Relaxed structures: Al0.5625Ga0.4375N/In0.125Al0.875N on ZnO(0001)

Each layer is strained to the substrate's lattice, and an alloy is one quasirandom cell.

A superlattice of the two layers (Al34Ga10In4N48), relaxed in r2SCAN:
96
Lattice="6.456 0 0 -3.228 5.5911 0 0 0 29.974" pbc="T T T"
N 3.229 3.685 0.595
N 1.627 0.956 0.657
N 4.829 0.958 0.666
N -0.003 3.689 0.85
Al 3.225 1.865 1.226
Al 0.003 1.835 1.25
Ga -1.64 4.661 1.281
Ga 1.639 4.658 1.276
N 3.191 1.889 3.134
N 0.037 1.858 3.157
N 1.633 4.615 3.227
N -1.631 4.656 3.24
Al 1.618 0.931 3.728
Ga 4.838 0.935 3.731
Al 0 3.712 3.71
Al 3.231 3.713 3.764
N 1.656 0.912 5.62
N 0 3.758 5.618
N 4.805 0.914 5.682
N 3.232 3.713 5.662
Ga 0.01 1.861 6.199
Al 3.221 1.857 6.209
Al 1.611 4.649 6.182
Al -1.608 4.659 6.18
N 3.189 1.836 8.105
N -1.61 4.703 8.089
N 1.611 4.658 8.08
N 0.038 1.839 8.152
Al 1.617 0.927 8.703
Ga 4.839 0.929 8.7
Ga -0.003 3.728 8.693
Ga 3.232 3.726 8.667
N 1.613 0.97 10.615
N 3.232 3.69 10.623
N 4.844 0.972 10.676
N -0.003 3.688 10.651
Al 0.009 1.863 11.215
Al 3.221 1.868 11.185
Ga -1.619 4.661 11.206
Ga 1.62 4.652 11.205
N 0.04 1.89 13.137
N 3.188 1.899 13.077
N 1.622 4.615 13.158
N -1.621 4.659 13.17
Al 1.643 0.932 13.667
Ga 4.813 0.934 13.661
Al 3.229 3.718 13.702
Al 0 3.752 13.695
N 1.758 0.872 15.546
N 4.702 0.873 15.6
N 3.23 3.718 15.618
N 0.001 3.88 15.595
In 0.009 1.848 16.179
Al 3.223 1.858 16.211
Al -1.623 4.686 16.159
Al 1.626 4.679 16.168
N 1.745 4.746 18.067
N -1.747 4.752 18.061
N 3.224 1.866 18.154
N 0 1.724 18.304
In -0.003 3.773 18.739
Al 3.228 3.751 18.694
Al 1.616 0.92 18.763
Al 4.838 0.919 18.757
N 3.228 3.732 20.62
N 1.625 0.915 20.674
N 4.83 0.915 20.671
N -0.001 3.728 20.873
Al -0.001 1.839 21.249
Al 3.228 1.87 21.2
Al -1.635 4.657 21.261
Al 1.635 4.658 21.258
N 3.228 1.881 23.089
N -1.641 4.659 23.139
N 1.639 4.659 23.138
N -0.001 1.849 23.162
Al 0 3.753 23.644
Al 1.642 0.925 23.655
Al 4.813 0.925 23.655
Al 3.227 3.72 23.698
N 1.757 0.87 25.526
N 4.698 0.869 25.526
N 3.227 3.717 25.601
N 0 3.882 25.553
In -0.001 1.848 26.13
Al -1.622 4.684 26.13
Al 1.62 4.684 26.132
Al 3.228 1.851 26.172
N -1.746 4.751 28.03
N 1.743 4.751 28.034
N 3.228 1.862 28.109
N -0.001 1.721 28.254
Al 3.228 3.745 28.645
Al 1.617 0.923 28.717
Al 4.837 0.924 28.721
In -0.002 3.769 28.701

A superlattice of the two layers (Al36Ga9In3N48), relaxed in r2SCAN:
96
Lattice="6.456 0 0 -3.228 5.5911 0 0 0 29.974" pbc="T T T"
N 3.191 1.887 0.641
N 0.037 1.86 0.662
N 1.635 4.615 0.679
N -1.633 4.657 0.692
Al 1.618 0.926 1.224
Ga 4.839 0.93 1.227
Al 0 3.72 1.193
Al 3.231 3.718 1.247
N 1.656 0.908 3.12
N 0 3.762 3.111
N 4.805 0.911 3.182
N 3.232 3.717 3.153
Ga 0.01 1.863 3.7
Al 3.221 1.859 3.709
Al 1.613 4.648 3.687
Al -1.609 4.658 3.685
N 3.189 1.838 5.612
N -1.612 4.701 5.6
N 1.613 4.655 5.59
N 0.038 1.839 5.661
Al 1.619 0.926 6.216
Ga 4.837 0.928 6.211
Ga -0.003 3.729 6.206
Ga 3.231 3.724 6.195
N 1.615 0.966 8.134
N 4.841 0.969 8.194
N -0.003 3.688 8.17
N 3.231 3.687 8.161
Al 0.008 1.859 8.728
Al 3.22 1.86 8.721
Ga -1.614 4.662 8.743
Ga 1.614 4.653 8.741
N 0.039 1.885 10.643
N 3.187 1.886 10.622
N 1.614 4.614 10.704
N -1.614 4.658 10.719
Al 1.621 0.938 11.215
Ga 4.833 0.941 11.208
Al -0.001 3.723 11.243
Al 3.228 3.714 11.229
N 1.66 0.921 13.112
N 3.229 3.713 13.133
N 4.797 0.922 13.163
N 0 3.765 13.16
Ga 0.005 1.839 13.698
Al 3.223 1.868 13.725
Al -1.637 4.674 13.677
Al 1.638 4.668 13.686
N 0.002 1.716 15.644
N -1.746 4.741 15.57
N 1.744 4.737 15.576
N 3.225 1.866 15.655
Al 1.605 0.923 16.218
Al 4.85 0.923 16.213
In -0.002 3.741 16.206
Al 3.228 3.747 16.197
N 1.611 0.929 18.142
N 4.845 0.93 18.139
N 3.229 3.736 18.117
N 0 3.729 18.348
Al 3.229 1.872 18.677
Al -1.634 4.666 18.74
Al 1.635 4.666 18.738
Al 0 1.848 18.754
N 3.228 1.879 20.577
N -1.637 4.666 20.628
N 1.637 4.666 20.627
N 0 1.854 20.666
Al 0 3.759 21.146
Al 1.644 0.929 21.159
Al 4.812 0.928 21.159
Al 3.228 3.723 21.188
N 1.757 0.872 23.036
N 4.699 0.872 23.037
N 3.227 3.718 23.101
N 0 3.884 23.061
Al -1.623 4.684 23.642
Al 1.622 4.684 23.644
In 0 1.851 23.651
Al 3.228 1.855 23.689
N -1.746 4.747 25.547
N 3.228 1.864 25.638
N 1.745 4.747 25.55
N -0.001 1.721 25.785
Al 1.618 0.916 26.247
Al 3.228 3.749 26.186
In -0.002 3.772 26.229
Al 4.837 0.917 26.25
N 3.229 3.728 28.125
N 1.628 0.908 28.164
N 4.827 0.911 28.171
N -0.003 3.728 28.365
Al 0.003 1.835 28.733
Al 3.225 1.862 28.71
Al -1.632 4.657 28.77
Al 1.631 4.654 28.765
